Relaxed crystal structures

MnO2 (C2/m), relaxed in r2SCAN:
{"group": "C2/m", "cell": {"a": 13.59, "b": 2.852, "c": 4.463, "beta": 92.48}, "sites": [["Mn", "2a", 0, 0, 0], ["Mn", "4i", 0.3411, 0, 0.4788], ["O", "4i", 0.0993, 0, 0.3094], ["O", "4i", 0.2279, 0, 0.7148], ["O", "4i", 0.4377, 0, 0.1884]]}

MnO2 (P-3m1), relaxed in r2SCAN:
{"group": "P-3m1", "cell": {"a": 2.853, "c": 4.69}, "sites": [["Mn", "1a", 0, 0, 0], ["O", "2d", "1/3", "2/3", 0.2021]]}

MnO2 (I41/amd), relaxed in r2SCAN:
{"group": "I4_1/amd", "origin": 1, "cell": {"a": 3.693, "c": 8.908}, "sites": [["Mn", "4a", 0, 0, 0], ["O", "8e", 0, 0, 0.2099]]}

MnO2 (Fddd), relaxed in r2SCAN:
{"group": "Fddd", "origin": 1, "cell": {"a": 5.311, "b": 16.615, "c": 8.452}, "sites": [["Mn", "8a", 0, 0, 0], ["Mn", "16f", 0, 0.1697, 0], ["O", "16g", 0, 0, 0.2201], ["O", "32h", 0.2347, 0.0844, 0.0246]]}

MnO2 (R-3m), relaxed in r2SCAN:
{"group": "R-3m", "cell": {"a": 2.854, "c": 13.963}, "sites": [["Mn", "3a", 0, 0, 0], ["O", "6c", 0, 0, 0.2655]]}

MnO2 (Pa-3), relaxed in r2SCAN:
{"group": "Pa-3", "cell": {"a": 4.669}, "sites": [["Mn", "4a", 0, 0, 0], ["O", "8c", 0.3432, 0.3432, 0.3432]]}

MnO2 (Fd-3m), relaxed in PBE+U:
{"group": "Fd-3m", "origin": 2, "cell": {"a": 8.231}, "sites": [["Mn", "16d", 0.5, 0.5, 0.5], ["O", "32e", 0.2654, 0.2654, 0.2654]]}
